Relaxed point defects in MgZn2Te3 (Cc)

Each is one defect in a periodic cell, named by the atoms that it adds and removes. Nearby atoms may have rearranged, and its site needn't be the most stable one. Unless it was free, the lattice is the bulk crystal's, which may come from another functional.

One interstitial Li atom (LiMg16Te48Zn32, charge -1), relaxed in r2SCAN+rVV10:
97
Lattice="5.0005 0 -14.2909 -15.1871 0 -0.0118 -7.5936 13.1869 -0.0059" pbc="T T T"
Mg -10.189 1.124 -14.277
Zn -6.386 3.247 -14.289
Zn 1.238 3.201 -14.269
Zn -10.188 5.508 -14.294
Zn -2.565 5.522 -14.257
Mg -6.393 7.695 -14.291
Zn -10.171 9.826 -14.289
Zn -6.38 12.1 -14.282
Li -2.612 9.96 -14.247
Zn -13.911 12.095 -14.237
Te -7.692 5.391 -13.487
Te -11.403 12.011 -13.477
Te -3.923 12.085 -13.453
Te -7.559 1.09 -13.373
Te 0.005 1.07 -13.365
Te -11.47 3.4 -13.375
Te -3.906 3.38 -13.377
Te -0.039 5.316 -13.424
Te -11.402 7.672 -13.394
Te -7.688 9.973 -13.386
Te -3.842 7.651 -13.308
Te -15.221 10.066 -13.313
Zn -7.637 1.083 -10.736
Zn -0.032 1.094 -10.728
Zn -11.432 3.332 -10.73
Zn -3.835 3.318 -10.737
Mg -7.636 5.457 -10.735
Mg -0.055 5.47 -10.686
Zn -11.425 7.678 -10.749
Zn -3.862 7.661 -10.706
Zn -7.62 9.928 -10.742
Zn -15.192 9.959 -10.717
Mg -11.429 12.045 -10.724
Mg -3.852 12.081 -10.741
Te -5.13 1.17 -9.908
Te 2.456 1.203 -9.88
Te -8.921 7.774 -9.923
Te -1.333 7.794 -9.9
Te -8.943 3.194 -9.802
Te -1.354 3.186 -9.794
Te -12.611 5.506 -9.799
Te -5.026 5.472 -9.788
Te -12.721 9.776 -9.792
Te -5.14 9.8 -9.806
Te -16.425 12.111 -9.793
Te -8.809 12.097 -9.801
Mg -5.083 1.101 -7.157
Zn -8.888 3.243 -7.153
Zn -1.293 3.232 -7.152
Zn -12.679 5.491 -7.156
Zn -5.085 5.467 -7.161
Mg -16.498 7.716 -7.162
Mg -8.887 7.711 -7.166
Zn -12.689 9.831 -7.162
Zn -5.088 9.851 -7.167
Zn -16.479 12.105 -7.165
Zn -8.868 12.083 -7.156
Mg -12.687 1.133 -7.147
Te -10.174 5.401 -6.335
Te -2.58 5.381 -6.343
Te -6.261 7.656 -6.271
Te -17.786 10.003 -6.253
Te -10.209 9.976 -6.275
Te -13.976 11.985 -6.334
Te -6.366 12.004 -6.335
Te -10.075 1.084 -6.21
Te -2.472 1.065 -6.212
Te -13.998 3.393 -6.225
Te -6.394 3.363 -6.239
Te -13.878 7.665 -6.226
Zn -10.142 1.069 -3.56
Zn -2.525 1.076 -3.56
Zn -13.931 3.322 -3.571
Zn -6.33 3.3 -3.593
Mg -2.527 5.437 -3.589
Mg -10.146 5.459 -3.575
Zn -13.916 7.67 -3.577
Zn -6.319 7.702 -3.624
Zn -10.141 9.946 -3.637
Zn -17.692 9.951 -3.606
Mg -13.928 12.049 -3.574
Mg -6.334 12.042 -3.573
Te -7.631 1.167 -2.761
Te -11.415 7.784 -2.768
Te -3.757 7.774 -2.835
Te -0.024 1.177 -2.742
Te -11.443 3.188 -2.656
Te -15.109 5.496 -2.653
Te -7.523 5.46 -2.682
Te -15.221 9.781 -2.658
Te -7.688 9.813 -2.74
Te -11.324 12.096 -2.65
Te -3.846 3.182 -2.645
Te -18.904 12.085 -2.626
Zn -6.432 7.82 -0.873
Mg -7.587 1.146 -0.004
Mg -19.056 7.735 -0.024

One interstitial Li atom (LiMg16Te48Zn32, atomic moments summing to 0.6 μB), loosely relaxed in r2SCAN+rVV10:
97
Lattice="5.0005 0 -14.2909 -15.1871 0 -0.0118 -7.5936 13.1869 -0.0059" pbc="T T T"
Mg -10.198 1.176 -14.283
Zn 1.223 3.235 -14.286
Zn -10.169 5.514 -14.296
Mg -13.928 7.727 -14.286
Zn -10.146 9.85 -14.298
Zn -13.943 12.07 -14.288
Zn -6.396 12.155 -14.275
Zn -2.622 5.413 -14.249
Li -2.707 10.07 -14.199
Te -7.672 5.402 -13.477
Te -0.076 5.394 -13.469
Te -11.446 11.988 -13.473
Te -7.574 1.06 -13.374
Te -0.021 1.119 -13.351
Te -3.935 3.338 -13.359
Te -11.495 3.433 -13.366
Te -3.782 7.64 -13.353
Te -11.329 7.689 -13.356
Te -15.267 9.986 -13.379
Te -7.664 10.001 -13.382
Te -3.958 12.172 -13.414
Zn -7.637 1.075 -10.729
Zn -0.043 1.105 -10.708
Zn -11.435 3.333 -10.716
Zn -3.845 3.318 -10.706
Mg -7.646 5.463 -10.719
Mg -0.043 5.465 -10.703
Zn -11.417 7.684 -10.709
Zn -3.812 7.669 -10.7
Zn -15.205 9.931 -10.742
Zn -7.616 9.937 -10.735
Mg -11.426 12.053 -10.716
Mg -3.863 12.106 -10.706
Te -5.135 1.168 -9.893
Te 2.442 1.215 -9.853
Te -8.912 7.787 -9.907
Te -1.317 7.783 -9.892
Te -8.944 3.188 -9.806
Te -1.361 3.204 -9.791
Te -12.613 5.512 -9.794
Te -5.025 5.494 -9.801
Te -12.731 9.788 -9.799
Te -5.128 9.795 -9.82
Te -16.419 12.089 -9.813
Te -8.808 12.099 -9.797
Zn -8.899 3.24 -7.158
Zn -12.683 5.497 -7.152
Zn -5.08 5.467 -7.168
Mg -8.911 7.719 -7.155
Zn -12.694 9.843 -7.158
Zn -5.081 9.864 -7.177
Zn -16.473 12.085 -7.174
Zn -8.876 12.089 -7.155
Mg -12.704 1.134 -7.12
Mg -5.098 1.113 -7.14
Zn -1.299 3.245 -7.142
Mg -16.493 7.715 -7.148
Te -10.178 5.399 -6.331
Te -2.588 5.396 -6.325
Te -6.272 7.665 -6.302
Te -13.98 11.992 -6.331
Te -6.38 11.992 -6.319
Te -10.077 1.07 -6.234
Te -2.479 1.072 -6.22
Te -14.005 3.404 -6.225
Te -6.409 3.383 -6.235
Te -13.875 7.672 -6.232
Te -17.792 9.991 -6.245
Te -10.21 9.988 -6.246
Zn -6.321 7.691 -3.694
Zn -10.132 1.084 -3.593
Zn -2.523 1.068 -3.575
Zn -13.937 3.325 -3.58
Zn -6.315 3.311 -3.593
Mg -2.545 5.444 -3.57
Mg -10.152 5.463 -3.575
Zn -13.946 7.672 -3.592
Zn -10.167 9.919 -3.604
Zn -17.705 9.952 -3.599
Mg -6.328 12.042 -3.56
Mg -13.926 12.052 -3.577
Te -7.628 1.182 -2.77
Te -11.441 7.771 -2.766
Te -3.816 7.784 -2.778
Te -0.027 1.173 -2.746
Te -11.445 3.187 -2.664
Te -3.842 3.179 -2.65
Te -15.12 5.498 -2.651
Te -7.512 5.496 -2.655
Te -15.232 9.787 -2.663
Te -7.666 9.77 -2.697
Te -18.9 12.097 -2.65
Te -11.317 12.094 -2.642
Zn -6.518 7.913 -0.837
Mg -7.609 1.113 -0.017
Zn -11.417 3.232 -0.011
Mg -11.387 7.715 -0.009

One interstitial Cl atom (ClMg8Te24Zn16, charge -1), relaxed in r2SCAN+rVV10:
49
Lattice="-6.297 6.5934 7.1425 -6.297 -6.5934 7.1425 8.8901 6.5934 7.1543" pbc="T T T"
Mg -1.309 -1.139 3.693
Te -2.555 1.227 4.398
Te 1.289 3.196 4.541
Cl -5.071 5.625 6.141
Mg -2.535 1.124 7.146
Zn -2.532 5.508 7.144
Zn 5.039 5.507 7.146
Zn -6.316 -1.132 7.177
Zn 1.276 3.251 7.19
Te -3.8 -1.182 7.986
Te 0.078 1.063 8.024
Te 3.773 3.385 8.042
Te 0.005 5.395 8.013
Te 7.451 5.374 8.123
Te -3.769 3.338 8.186
Zn -7.446 -3.294 10.656
Mg -3.738 -1.121 10.743
Zn -7.473 1.082 10.711
Zn -0.057 1.158 10.656
Zn 3.847 3.392 10.684
Zn 3.833 7.676 10.704
Zn -3.747 3.344 10.807
Mg 0.084 5.459 10.757
Zn -3.693 7.686 10.826
Te 2.415 1.357 11.383
Te -8.55 -1.124 11.568
Te -1.125 -1.069 11.642
Te -5.005 1.187 11.601
Te -1.208 7.746 11.627
Te 2.459 9.706 11.576
Te -8.871 3.14 11.674
Te -1.278 3.243 11.701
Te -4.954 5.519 11.69
Te 2.689 5.522 11.677
Mg 2.673 0.951 14.184
Mg -5.029 1.115 14.348
Zn -8.792 3.267 14.326
Zn -4.931 5.495 14.335
Zn 2.597 9.92 14.287
Zn -1.161 3.264 14.355
Mg -1.17 7.699 14.38
Te -2.404 1.097 15.212
Te 1.358 3.272 15.17
Te -6.302 3.409 15.213
Te -2.455 5.4 15.224
Te 1.452 7.676 15.233
Te -9.9 1.151 15.364
Zn -6.3 3.306 17.857
Mg -2.459 5.524 18.037

One interstitial Cl atom (ClMg8Te24Zn16, charge +1), relaxed in r2SCAN+rVV10:
49
Lattice="-6.297 6.5934 7.1425 -6.297 -6.5934 7.1425 8.8901 6.5934 7.1543" pbc="T T T"
Mg -1.077 -1.009 4.034
Te -2.517 1.259 4.457
Te 1.271 3.17 4.518
Te 7.09 5.373 6.883
Zn -2.469 -3.261 7.104
Mg -6.278 -5.483 7.219
Zn -6.25 -1.107 7.201
Mg -2.583 1.211 7.222
Zn 1.166 3.194 7.156
Zn -2.51 5.545 7.172
Zn 4.567 5.472 7.351
Te -3.751 -1.161 8.048
Te -0.016 5.376 7.997
Te 0.052 1.039 8.119
Te 3.635 3.248 8.117
Te -3.925 3.485 8.054
Cl -6.494 5.914 8.997
Zn -7.509 -3.212 10.726
Zn -7.465 1.13 10.727
Zn 0.194 1.156 10.74
Zn -3.728 3.377 10.716
Zn 3.933 7.595 10.704
Zn -3.657 7.704 10.7
Mg -3.719 -1.16 10.816
Zn 3.9 3.373 10.76
Mg 0.107 5.449 10.75
Te -4.96 1.193 11.535
Te -1.16 7.783 11.539
Te 2.657 9.738 11.479
Te -0.899 -1.15 11.643
Te 2.674 1.23 11.588
Te -1.222 3.183 11.627
Te -8.772 3.267 11.581
Te -8.638 -1.034 11.676
Te 2.714 5.505 11.7
Te -4.709 5.547 11.838
Zn 2.55 9.733 14.082
Mg -5.098 1.104 14.28
Zn -1.159 3.278 14.261
Mg -1.16 7.722 14.282
Zn -4.87 5.528 14.448
Te -6.284 3.425 15.15
Te -9.901 1.178 15.196
Te -2.494 1.184 15.218
Te 1.299 3.377 15.233
Te -2.38 5.422 15.19
Te 1.431 7.681 15.232
Zn -6.123 3.217 17.743
Mg -2.346 5.506 17.925

One interstitial Cl atom (ClMg8Te24Zn16, atomic moments summing to 0.6 μB), relaxed in r2SCAN+rVV10:
49
Lattice="-6.297 6.5934 7.1425 -6.297 -6.5934 7.1425 8.8901 6.5934 7.1543" pbc="T T T"
Cl -0.231 0.209 2.257
Mg -1.138 -0.945 4.068
Te 1.224 3.131 4.466
Te -2.652 1.31 4.579
Zn 4.859 5.437 7.019
Zn -6.265 -1.136 7.112
Zn -6.241 3.114 7.08
Zn 1.262 3.197 7.114
Mg -6.246 -5.494 7.152
Zn -2.444 5.533 7.151
Mg -2.564 1.222 7.318
Te -3.762 -1.202 7.912
Te 3.745 3.323 8.029
Te 0.044 5.368 7.97
Te 0.102 1.059 8.106
Te -3.86 3.51 8.159
Zn -7.565 -3.286 10.674
Mg -3.821 -1.194 10.654
Zn -7.502 1.086 10.713
Zn 0.114 1.115 10.742
Zn 3.891 3.358 10.672
Mg 0.053 5.451 10.72
Zn -3.73 7.627 10.679
Zn 3.855 7.617 10.69
Zn -3.75 3.333 10.811
Te -1.192 -1.084 11.504
Te -5.009 1.145 11.54
Te 2.629 1.227 11.525
Te -8.776 3.266 11.518
Te -1.217 7.767 11.533
Te -1.237 3.186 11.646
Te 2.665 5.476 11.625
Te 2.552 9.727 11.56
Te -8.679 -1.079 11.659
Te -4.754 5.478 11.908
Zn -8.688 3.297 14.19
Mg -4.976 1.089 14.297
Zn -1.182 3.254 14.283
Mg -1.15 7.699 14.282
Te 1.142 11.83 14.324
Zn -4.857 5.494 14.504
Te -9.842 1.16 15.145
Te -2.352 1.062 15.198
Te -6.243 3.374 15.201
Te 1.294 3.389 15.17
Te -2.366 5.406 15.233
Te 1.456 7.621 15.219
Zn -6.252 3.312 17.841
Mg -2.414 5.456 17.97

One interstitial O atom (Mg8OTe24Zn16, charge -2), relaxed in r2SCAN+rVV10:
49
Lattice="-6.297 6.5934 7.1425 -6.297 -6.5934 7.1425 8.8901 6.5934 7.1543" pbc="T T T"
Mg -1.186 -1.036 3.702
Zn -1.186 3.297 3.684
Te 1.368 3.462 4.362
Te -2.49 1.21 4.648
Zn 1.376 3.329 6.981
Zn -2.532 5.543 7.1
Zn 5.123 5.511 7.263
Mg -2.505 1.072 7.701
Te -3.929 -1.334 7.787
Te 0.288 1.13 7.898
Te -3.912 3.483 7.929
Te -0.029 5.385 7.952
Te 3.8 3.402 8.102
Te 7.607 5.475 8.074
O -2.511 0.982 9.672
Mg -3.457 -0.582 10.418
Zn -0.61 1.051 10.406
Zn -3.434 2.634 10.386
Zn -7.64 1.099 10.679
Mg -0.008 5.478 10.701
Zn 3.773 3.278 10.785
Zn -3.89 7.733 10.793
Zn 3.966 7.696 10.838
Te 2.389 1.2 11.509
Te -4.84 5.408 11.547
Te -1.297 7.776 11.527
Te -8.779 -1.09 11.603
Te -8.882 3.236 11.578
Te 2.608 5.531 11.605
Te 2.527 9.796 11.63
Te -5.223 1.197 11.67
Te -1.231 3.264 11.745
Te -1.084 -1.17 11.788
Zn -4.95 5.509 14.137
Mg 2.614 1.139 14.223
Zn -8.812 3.197 14.224
Zn 2.47 5.423 14.242
Mg -1.233 7.718 14.286
Zn 2.491 9.903 14.279
Mg -5.05 1.158 14.402
Zn -1.208 3.244 14.377
Te -2.491 5.404 15.15
Te -9.989 1.087 15.227
Te -6.343 3.469 15.221
Te 1.388 7.669 15.189
Te -2.411 1.084 15.304
Te 1.256 3.329 15.293
Zn -6.266 3.315 17.879
Mg -2.53 5.553 17.915

One interstitial O atom (Mg8OTe24Zn16), relaxed in r2SCAN+rVV10:
49
Lattice="-6.297 6.5934 7.1425 -6.297 -6.5934 7.1425 8.8901 6.5934 7.1543" pbc="T T T"
O -0.609 -0.316 1.667
Mg -1.045 -0.882 3.443
Te -2.52 1.231 4.453
Te 1.236 3.177 4.511
Zn -6.257 -1.15 7.136
Zn 4.853 5.426 7.139
Mg -2.505 1.164 7.214
Zn 1.238 3.195 7.163
Zn -2.483 5.538 7.161
Mg -6.261 -5.528 7.559
Te -3.758 -1.192 7.951
Te 0.017 5.383 7.984
Te 3.715 3.297 8.097
Te -3.836 3.452 8.094
Te 0.108 1.05 8.17
Zn -7.567 -3.205 10.746
Mg -3.76 -1.168 10.704
Zn -7.496 1.158 10.749
Mg 0.084 5.448 10.739
Zn 3.905 7.634 10.724
Zn -3.658 7.715 10.714
Zn 0.176 1.091 10.842
Zn 3.896 3.307 10.757
Zn -3.72 3.356 10.761
Te -4.982 1.176 11.541
Te -8.728 3.377 11.487
Te -1.137 -1.118 11.609
Te -1.173 7.775 11.568
Te 2.592 9.746 11.566
Te -8.705 -1.014 11.669
Te -1.225 3.19 11.664
Te 2.698 5.489 11.654
Te -4.827 5.552 11.698
Te 2.644 1.243 11.768
Zn -8.707 3.332 14.164
Zn 2.647 9.66 14.224
Mg -4.991 1.098 14.298
Zn -1.198 3.266 14.308
Zn -4.948 5.523 14.333
Mg -1.162 7.694 14.32
Te 1.167 11.832 14.44
Te -2.372 1.072 15.224
Te -9.851 1.171 15.204
Te -6.257 3.392 15.183
Te -2.466 5.413 15.187
Te 1.27 3.404 15.255
Te 1.446 7.599 15.252
Zn -6.214 3.308 17.829
Mg -2.451 5.529 17.956

One interstitial O atom (Mg16OTe48Zn32, charge -1, atomic moments summing to 0.7 μB), loosely relaxed in r2SCAN+rVV10:
97
Lattice="5.0005 0 -14.2909 -15.1871 0 -0.0118 -7.5936 13.1869 -0.0059" pbc="T T T"
Mg -2.611 1.13 -14.288
Zn 1.214 3.263 -14.292
Zn -10.2 5.516 -14.298
Mg -14.034 7.769 -14.284
Zn -10.237 9.816 -14.294
Zn -13.974 12.125 -14.303
Mg -10.177 1.039 -13.952
Te -4.086 11.794 -13.736
Te -7.683 5.423 -13.5
Te -0.079 5.418 -13.475
Te -11.474 11.99 -13.478
Te 0.001 1.097 -13.361
Te -7.445 1.152 -13.409
Te -11.508 3.435 -13.398
Te -3.865 3.422 -13.384
Te -3.773 7.631 -13.381
Te -11.418 7.672 -13.359
Te -15.336 10.041 -13.374
Te -7.773 9.951 -13.376
O -10.378 0.113 -12.317
Mg -3.66 12.324 -10.957
Zn -7.665 1.05 -10.782
Zn -11.483 3.323 -10.761
Zn -0.053 1.104 -10.701
Zn -3.844 3.369 -10.722
Mg -7.659 5.44 -10.741
Mg -0.049 5.477 -10.712
Zn -11.418 7.692 -10.706
Zn -3.857 7.77 -10.726
Zn -15.238 9.953 -10.709
Zn -7.575 9.959 -10.716
Mg -11.449 12.089 -10.717
Te -5.133 1.223 -9.898
Te 2.413 1.217 -9.855
Te -8.893 7.793 -9.929
Te -1.345 7.787 -9.905
Te -5.06 9.966 -9.897
Te -8.975 3.172 -9.843
Te -1.362 3.219 -9.785
Te -12.621 5.52 -9.786
Te -5.031 5.556 -9.831
Te -12.734 9.801 -9.813
Te -8.831 12.103 -9.79
Te -16.36 12.089 -9.723
Zn -5.077 9.903 -7.258
Zn -8.888 3.25 -7.199
Zn -5.086 5.517 -7.194
Mg -16.497 7.734 -7.161
Mg -8.88 7.726 -7.178
Zn -12.678 9.852 -7.163
Mg -12.702 1.137 -7.137
Mg -5.067 1.138 -7.146
Zn -1.288 3.262 -7.13
Zn -12.693 5.505 -7.143
Zn -16.449 12.094 -7.126
Zn -8.872 12.12 -7.141
Te -10.172 5.413 -6.363
Te -6.399 3.41 -6.265
Te -2.594 5.415 -6.324
Te -6.246 7.713 -6.294
Te -10.186 9.991 -6.254
Te -13.945 12.01 -6.325
Te -6.379 12.007 -6.301
Te -10.07 1.09 -6.225
Te -2.459 1.098 -6.172
Te -13.998 3.402 -6.196
Te -13.879 7.69 -6.225
Te -17.799 9.998 -6.239
Zn -6.325 7.703 -3.651
Zn -10.144 1.116 -3.579
Zn -6.331 3.342 -3.614
Mg -10.129 5.49 -3.612
Mg -2.559 5.471 -3.561
Zn -13.94 7.691 -3.577
Zn -17.755 9.937 -3.59
Zn -10.139 9.943 -3.6
Mg -13.978 12.065 -3.59
Zn -2.47 1.096 -3.507
Zn -13.978 3.301 -3.539
Mg -6.379 12.117 -3.533
Te -7.639 1.206 -2.759
Te -11.428 7.792 -2.771
Te -3.848 7.788 -2.75
Te -11.447 3.238 -2.688
Te -3.859 3.197 -2.657
Te -15.128 5.519 -2.657
Te -7.508 5.524 -2.694
Te -15.268 9.79 -2.659
Te -7.639 9.777 -2.72
Te -18.922 12.117 -2.666
Te -11.367 12.113 -2.724
Te -0.03 1.197 -2.554
Zn -7.601 9.775 -0.063
Zn -11.578 12.06 -0.084
Zn -11.326 3.306 -0.048
Zn -7.558 5.501 -0.041
Mg -11.39 7.734 -0.011

One interstitial B atom (BMg8Te24Zn16, charge +3), relaxed in r2SCAN+rVV10:
49
Lattice="-6.297 6.5934 7.1425 -6.297 -6.5934 7.1425 8.8901 6.5934 7.1543" pbc="T T T"
Mg -1.432 -1.114 3.709
Te -2.565 1.259 4.472
Te 1.236 3.211 4.509
Zn -2.405 -3.007 6.994
Zn -2.292 5.493 6.978
Zn 4.668 5.518 7.018
Zn 1.336 3.246 7.134
Mg -2.586 1.062 7.196
Te -3.883 -1.204 8.044
Te 0.086 5.405 7.957
Te 0.025 1.152 8.078
Te 3.805 3.356 8.102
Te -3.884 3.592 8.082
Te -3.832 7.368 8.154
B -5.051 5.512 8.935
Zn -7.519 -3.261 10.707
Zn -7.473 1.077 10.697
Zn 0.072 1.135 10.729
Mg 0.086 5.468 10.697
Mg -3.669 -1.165 10.793
Zn -3.621 3.185 10.79
Zn 3.803 3.361 10.751
Zn 3.852 7.669 10.78
Zn -3.658 7.81 10.822
Zn 0.041 9.89 10.764
Te -4.932 5.476 11.25
Te -8.7 -1.077 11.547
Te -5 1.141 11.527
Te 2.576 1.164 11.456
Te -8.891 3.113 11.623
Te -1.196 7.752 11.556
Te 2.549 9.813 11.555
Te -1.041 -1.075 11.662
Te -1.193 3.218 11.656
Te 2.671 5.516 11.666
Zn 2.527 9.714 14.137
Mg 2.532 1.281 14.162
Mg -4.938 1.117 14.271
Zn -1.203 3.243 14.283
Zn 2.53 5.499 14.279
Mg -1.203 7.709 14.295
Zn -5.097 5.497 14.826
Te -2.545 5.397 15.02
Te -6.373 3.294 15.233
Te 1.243 3.425 15.232
Te 1.396 7.668 15.226
Te 1.673 12.015 15.247
Te -2.352 1.113 15.275
Mg -2.415 5.468 17.794

One interstitial B atom (BMg8Te24Zn16, charge -1), relaxed in r2SCAN+rVV10:
49
Lattice="-6.297 6.5934 7.1425 -6.297 -6.5934 7.1425 8.8901 6.5934 7.1543" pbc="T T T"
Mg -1.489 -0.907 3.528
Zn -1.045 3.368 3.692
Te -2.643 1.383 4.544
Te 1.39 3.042 4.459
Zn -2.48 5.716 6.864
Zn 1.266 3.276 7.039
Zn -2.488 -3.092 7.082
Zn 5.006 5.523 7.115
Mg -2.573 1.386 7.326
Te 7.504 5.557 7.935
Te -3.818 -1.007 7.986
Te 0.112 1.069 8.038
Te -0.075 5.374 7.95
Te 3.735 3.419 8.078
Te -3.917 3.815 8.053
B -3.468 4.76 10.149
Zn -3.184 6.829 10.132
Mg -1.03 5.144 10.55
Zn 0.275 0.827 10.654
Zn -7.473 1.325 10.662
Zn 3.758 3.444 10.75
Mg -3.866 -1.175 10.768
Zn 3.746 7.602 10.871
Zn -3.178 3.053 11.192
Te -8.585 -0.972 11.429
Te 2.75 1.076 11.455
Te -5.218 5.586 11.54
Te -1.163 7.764 11.548
Te -1.194 -1.132 11.612
Te -4.994 1.227 11.622
Te -8.905 3.349 11.582
Te 2.409 5.499 11.617
Te 2.528 9.857 11.609
Te -0.727 2.844 12
Mg 2.563 1.205 14.2
Zn -5.017 5.457 14.167
Zn 2.584 5.575 14.223
Zn 2.508 10.02 14.248
Mg -1.224 7.767 14.292
Mg -5.047 1.099 14.39
Zn -1.082 3.17 14.58
Te -9.969 1.281 14.97
Te -2.488 5.381 14.976
Te -6.33 3.419 15.202
Te 1.427 7.806 15.179
Te -2.436 1.065 15.343
Te 1.406 3.442 15.34
Mg -2.308 5.385 17.736
Zn -6.264 3.328 17.852

One interstitial B atom (BMg8Te24Zn16, charge -3), relaxed in r2SCAN+rVV10:
49
Lattice="-6.297 6.5934 7.1425 -6.297 -6.5934 7.1425 8.8901 6.5934 7.1543" pbc="T T T"
Mg -1.233 -1.022 3.723
Te -2.556 1.296 4.57
Te 1.273 3.282 4.639
Zn -1.546 4.675 7.023
Zn -6.163 -1.2 7.098
Zn -2.533 -3.125 7.223
Te -4.663 4.416 7.229
Zn 4.827 5.553 7.195
Mg -5.941 -5.976 7.279
Zn 1.414 3.272 7.324
Mg -2.449 1.723 7.427
Te -3.696 -0.881 7.962
Te 3.904 3.254 8.15
Te 7.237 5.445 8.125
Te 0.243 1.075 8.168
Te 0.611 5.638 8.176
B -2.831 3.796 8.335
Mg -1.797 5.495 9.68
Zn -3.244 3.157 10.236
Zn -7.457 -3.305 10.641
Mg -3.771 -1.069 10.711
Zn -7.424 1.182 10.76
Zn 0.184 1.116 10.852
Zn 3.852 3.339 10.852
Zn 3.813 7.56 10.852
Zn -3.777 7.792 10.862
Te -4.875 1.383 11.417
Te -4.84 5.473 11.64
Te -1.233 7.614 11.57
Te 2.259 9.638 11.57
Te -8.408 -1.077 11.689
Te -1.173 -1.078 11.679
Te 2.713 1.054 11.67
Te -8.814 3.239 11.704
Te -0.978 3.303 11.722
Te 2.54 5.44 11.657
Mg -4.877 1.379 14.176
Zn -4.797 5.541 14.318
Mg -1.232 7.516 14.336
Zn 2.023 9.762 14.258
Zn -0.967 3.278 14.353
Te 1.566 3.167 15.189
Te -6.313 3.51 15.169
Te -2.359 1.22 15.297
Te 1.358 7.502 15.285
Te -9.72 1.243 15.382
Te -2.385 5.279 15.432
Zn -6.459 3.258 17.792
Mg -2.274 5.198 18.462

One interstitial B atom (BMg8Te24Zn16, charge -2, atomic moments summing to 0.4 μB), loosely relaxed in r2SCAN+rVV10:
49
Lattice="-6.297 6.5934 7.1425 -6.297 -6.5934 7.1425 8.8901 6.5934 7.1543" pbc="T T T"
Mg -1.192 -1.047 3.678
Zn -1.163 3.329 3.662
Te -2.489 1.232 4.576
Te 1.333 3.209 4.56
Te -4.422 3.771 7.025
Zn -6.145 -1.119 7.08
Mg -6.165 -5.59 7.206
Zn -2.569 -3.198 7.154
Zn 1.449 3.292 7.225
Zn 5.007 5.537 7.189
Zn -1.952 5.438 7.333
Mg -2.511 1.701 7.455
Te -3.676 -0.925 7.971
Te 0.604 5.651 8.007
Te 0.185 1.158 8.139
Te 3.926 3.3 8.118
Te 7.473 5.439 8.06
B -2.83 3.934 8.553
Mg -1.262 5.14 9.985
Zn -3.396 3.252 10.414
Mg -3.753 -1.09 10.717
Zn -7.465 1.17 10.748
Zn -3.758 7.679 10.733
Zn 0.186 1.057 10.804
Zn 3.844 3.383 10.813
Zn 3.861 7.568 10.894
Te -4.916 1.331 11.42
Te -1.242 7.571 11.503
Te 2.277 9.655 11.55
Te 2.699 1.086 11.608
Te 2.516 5.46 11.644
Te -1.141 -1.116 11.665
Te -8.825 3.256 11.65
Te -4.838 5.436 11.658
Te -8.462 -1.017 11.771
Te -1.046 3.125 11.866
Mg -4.754 1.425 14.181
Zn 2.006 9.697 14.239
Zn -4.926 5.556 14.321
Mg -1.289 7.528 14.281
Zn -0.984 3.309 14.489
Te -6.353 3.464 15.145
Te -9.829 1.119 15.214
Te -2.261 1.163 15.343
Te 1.519 3.347 15.317
Te 1.281 7.48 15.275
Te -2.479 5.311 15.389
Zn -6.452 3.229 17.765
Mg -2.293 5.236 18.327

One interstitial B atom (BMg8Te24Zn16, atomic moments summing to 0.6 μB), loosely relaxed in r2SCAN+rVV10:
49
Lattice="-6.297 6.5934 7.1425 -6.297 -6.5934 7.1425 8.8901 6.5934 7.1543" pbc="T T T"
Mg -1.296 -0.972 3.598
Zn -1.209 3.226 3.628
Te 1.34 3.336 4.423
Te -2.51 1.217 4.694
Zn -2.443 5.673 6.984
Mg -6.271 -5.489 7.133
Zn 1.319 3.217 7.057
Zn 5.086 5.446 7.138
Te -3.945 3.622 7.63
Te -3.848 -1.2 7.871
Te 3.788 3.339 8.044
Te -0.028 5.315 7.972
Te 7.561 5.437 7.985
Te 0.176 1.046 8.051
Mg -2.61 1.265 8.214
Zn -3.986 3.605 10.209
B -3.016 1.715 10.543
Mg -3.585 -0.885 10.597
Zn -7.499 1.185 10.585
Zn 0.3 0.889 10.688
Zn 3.889 3.34 10.698
Mg -0.076 5.248 10.725
Zn -3.723 7.779 10.698
Zn 0.041 9.821 10.66
Zn 3.967 7.612 10.854
Te -8.58 -1.028 11.513
Te 2.741 1.12 11.544
Te -1.218 7.664 11.503
Te 2.535 9.765 11.502
Te -1.039 -1.194 11.644
Te -8.798 3.255 11.574
Te 2.58 5.434 11.624
Te -4.932 5.577 11.591
Te -5.005 1.265 11.716
Te -1.291 2.823 11.686
Zn 2.423 9.918 14.109
Zn -8.799 3.296 14.219
Zn -4.97 5.446 14.261
Zn 2.542 5.422 14.266
Mg -1.192 7.681 14.265
Zn -1.21 3.112 14.364
Mg -4.992 1.065 14.505
Te -2.457 5.338 15.041
Te 1.451 7.691 15.129
Te -9.951 1.148 15.183
Te 1.272 3.324 15.24
Te -6.332 3.379 15.167
Te -2.373 0.979 15.326
Mg -2.326 5.4 17.806
